Relaxed crystal structures

LaMgNTe (P4/nmm), relaxed in r2SCAN+rVV10:
{"group": "P4/nmm", "origin": 2, "cell": {"a": 4.453, "c": 9.771}, "sites": [["La", "2c", 0.25, 0.25, 0.0947], ["Mg", "2b", 0.75, 0.25, 0.5], ["Te", "2c", 0.25, 0.25, 0.6796], ["N", "2a", 0.75, 0.25, 0]]}

Y2MgAs2Te (P4/nmm), relaxed in r2SCAN+rVV10:
{"group": "P4/nmm", "origin": 2, "cell": {"a": 4.118, "c": 17.665}, "sites": [["Mg", "2c", 0.25, 0.25, 0.0986], ["As", "2c", 0.25, 0.25, 0.2528], ["Y", "2c", 0.25, 0.25, 0.4174], ["As", "2c", 0.25, 0.25, 0.5817], ["Y", "2c", 0.25, 0.25, 0.7449], ["Te", "2c", 0.25, 0.25, 0.9207]]}

Y2MgAs2Te (P4/nmm), relaxed in r2SCAN:
{"group": "P4/nmm", "origin": 2, "cell": {"a": 4.131, "c": 17.744}, "sites": [["Mg", "2c", 0.25, 0.25, 0.0991], ["As", "2c", 0.25, 0.25, 0.2531], ["Y", "2c", 0.25, 0.25, 0.4175], ["As", "2c", 0.25, 0.25, 0.5816], ["Y", "2c", 0.25, 0.25, 0.7446], ["Te", "2c", 0.25, 0.25, 0.9201]]}

Sc4MgAs4Te (P4/nmm), relaxed in r2SCAN+rVV10:
{"group": "P4/nmm", "origin": 2, "cell": {"a": 3.905, "c": 28.172}, "sites": [["Mg", "2c", 0.25, 0.25, 0.068], ["As", "2c", 0.25, 0.25, 0.1623], ["Sc", "2c", 0.25, 0.25, 0.2589], ["As", "2c", 0.25, 0.25, 0.3553], ["Sc", "2c", 0.25, 0.25, 0.4518], ["As", "2c", 0.25, 0.25, 0.5482], ["Sc", "2c", 0.25, 0.25, 0.6446], ["As", "2c", 0.25, 0.25, 0.7412], ["Sc", "2c", 0.25, 0.25, 0.8374], ["Te", "2c", 0.25, 0.25, 0.9462]]}

Lu3MgAs3Te (P4/nmm), relaxed in r2SCAN+rVV10:
{"group": "P4/nmm", "origin": 2, "cell": {"a": 4.032, "c": 23.177}, "sites": [["Mg", "2c", 0.25, 0.25, 0.0777], ["As", "2c", 0.25, 0.25, 0.1942], ["Lu", "2c", 0.25, 0.25, 0.3167], ["As", "2c", 0.25, 0.25, 0.4389], ["Lu", "2c", 0.25, 0.25, 0.5609], ["As", "2c", 0.25, 0.25, 0.6829], ["Lu", "2c", 0.25, 0.25, 0.8044], ["Te", "2c", 0.25, 0.25, 0.9374]]}

RbMgWN3 (Cmcm), relaxed in r2SCAN+rVV10:
{"group": "Cmcm", "cell": {"a": 5.702, "b": 10.521, "c": 5.609}, "sites": [["Rb", "4c", 0, 0.7398, 0.25], ["Mg", "4c", 0, 0.4303, 0.25], ["W", "4c", 0, 0.0577, 0.25], ["N", "4c", 0, 0.2261, 0.25], ["N", "8e", 0.2343, 0, 0]]}

Lu3MgAs3Te (P4/nmm), relaxed in r2SCAN+rVV10:
{"group": "P4/nmm", "origin": 2, "cell": {"a": 4.031, "c": 46.163}, "sites": [["Te", "2c", 0.25, 0.25, 0.0342], ["Mg", "2c", 0.25, 0.25, 0.1041], ["As", "2c", 0.25, 0.25, 0.1629], ["Lu", "2c", 0.25, 0.25, 0.2245], ["As", "2c", 0.25, 0.25, 0.2858], ["Lu", "2c", 0.25, 0.25, 0.347], ["As", "2c", 0.25, 0.25, 0.4082], ["Lu", "2c", 0.25, 0.25, 0.4694], ["As", "2c", 0.25, 0.25, 0.5306], ["Lu", "2c", 0.25, 0.25, 0.5918], ["As", "2c", 0.25, 0.25, 0.653], ["Lu", "2c", 0.25, 0.25, 0.7141], ["As", "2c", 0.25, 0.25, 0.7753], ["Lu", "2c", 0.25, 0.25, 0.8361], ["Te", "2c", 0.25, 0.25, 0.9026], ["Mg", "2c", 0.25, 0.25, 0.9703]]}

Lu3MgAs3Te (P-3m1), relaxed in r2SCAN+rVV10:
{"group": "P-3m1", "cell": {"a": 4.129, "c": 26.806}, "sites": [["Mg", "2d", "2/3", "1/3", 0.0353], ["As", "2d", "1/3", "2/3", 0.0674], ["Lu", "2c", 0, 0, 0.1347], ["As", "2d", "2/3", "1/3", 0.1881], ["Lu", "2d", "1/3", "2/3", 0.2522], ["As", "2c", 0, 0, 0.3071], ["Lu", "2d", "2/3", "1/3", 0.3716], ["Te", "2d", "1/3", "2/3", 0.435]]}
